Relaxed point defects in In2TeS4 (I4/m)

Each is one defect in a periodic cell, named by the atoms that it adds and removes. Nearby atoms may have rearranged, and its site needn't be the most stable one. Unless it was free, the lattice is the bulk crystal's, which may come from another functional.

Cd in place of one In atom (CdIn15S32Te8, charge -1), loosely relaxed in r2SCAN+rVV10:
56
Lattice="7.2761 -7.2761 6.7571 7.2761 7.2761 6.7571 -7.2761 -7.2761 6.7571" pbc="T T T"
S 1.282 -2.327 3.372
S 2.304 1.266 3.399
In 0.006 -3.64 5.065
In 3.659 -0.028 5.056
S -2.354 -5.953 6.746
S 4.907 -5.939 6.729
S 5.95 -2.306 6.69
S 4.93 1.292 6.743
Te -0.003 -7.279 6.774
S 1.312 -4.918 6.763
S -1.309 -2.361 6.755
S 2.359 -1.323 6.75
Te 0.007 0 6.79
S 5.937 4.897 6.751
In -3.657 -7.244 8.438
Cd 7.273 -3.632 8.446
In 3.665 -0.028 8.437
In 7.276 3.643 8.423
In 3.677 -7.246 8.453
In -0.004 -3.64 8.465
S 1.288 -9.598 10.123
S -2.329 -8.561 10.095
S 4.963 -8.555 10.145
S 2.346 -5.982 10.139
S -1.253 -4.978 10.14
S 1.255 -2.297 10.132
S 2.333 1.286 10.093
S 9.594 1.279 10.139
S 5.999 2.33 10.128
S 5.947 -4.965 10.199
Te 3.688 -3.642 10.16
Te 10.864 -3.635 10.158
S 8.606 -2.311 10.199
S 4.972 -1.266 10.157
In 0.004 -10.909 11.835
In 3.658 -7.252 11.831
In 0.002 -3.633 11.823
In 7.277 -3.64 11.812
In 3.616 0.027 11.814
In 10.889 -0.024 11.833
Te 0.01 -14.495 13.491
S 1.329 -12.237 13.451
S 2.37 -8.609 13.491
Te -0.006 -7.32 13.488
S 4.923 -5.971 13.55
S 1.341 -4.888 13.511
S 8.592 -4.926 13.52
S 5.964 -2.354 13.519
S 2.348 -1.288 13.505
S 9.634 -1.305 13.557
In 3.611 -7.303 15.208
In 7.277 -3.641 15.202
S 4.93 -8.57 16.903
S 5.993 -4.952 16.889
Te 3.642 -3.647 16.871
Te 10.915 -3.629 16.871

Cd in place of one In atom (CdIn15S32Te8, atomic moments summing to 0.6 μB), loosely relaxed in r2SCAN+rVV10:
56
Lattice="7.2761 -7.2761 6.7571 7.2761 7.2761 6.7571 -7.2761 -7.2761 6.7571" pbc="T T T"
S 1.285 -2.325 3.372
S 2.304 1.273 3.399
In 0.006 -3.641 5.065
In 3.656 -0.034 5.056
S 4.913 -5.94 6.73
S 5.954 -2.298 6.689
S 4.936 1.289 6.743
Te -0.003 -7.277 6.764
S -2.352 -5.95 6.75
S 1.314 -4.921 6.763
S -1.311 -2.357 6.753
S 2.356 -1.326 6.75
Te 0.007 -0.002 6.788
S 5.94 4.904 6.752
In -3.652 -7.245 8.44
Cd 7.272 -3.634 8.446
In 3.659 -0.029 8.438
In 7.275 3.643 8.427
In 3.674 -7.253 8.452
In -0.003 -3.638 8.461
S 1.29 -9.597 10.123
S -2.328 -8.566 10.096
S 4.966 -8.558 10.141
S 2.349 -5.975 10.139
S -1.26 -4.973 10.14
S 1.263 -2.3 10.132
S 2.334 1.291 10.094
S 9.592 1.281 10.137
S 5.995 2.328 10.129
S 5.938 -4.96 10.2
Te 3.69 -3.642 10.172
Te 10.863 -3.633 10.17
S 8.615 -2.316 10.198
S 4.972 -1.271 10.158
In 0.004 -10.909 11.828
In 3.666 -7.254 11.829
In 0.003 -3.633 11.824
In 7.279 -3.639 11.818
In 3.619 0.034 11.815
In 10.882 -0.021 11.834
Te 0.009 -14.496 13.475
S 1.323 -12.247 13.45
S 2.365 -8.608 13.489
Te -0.007 -7.324 13.481
S 4.928 -5.971 13.548
S 1.337 -4.898 13.513
S 8.593 -4.928 13.519
S 5.963 -2.35 13.519
S 2.342 -1.285 13.505
S 9.627 -1.306 13.557
In 3.612 -7.297 15.207
In 7.277 -3.64 15.202
S 4.927 -8.575 16.904
S 5.99 -4.952 16.888
Te 3.64 -3.645 16.881
Te 10.916 -3.629 16.878
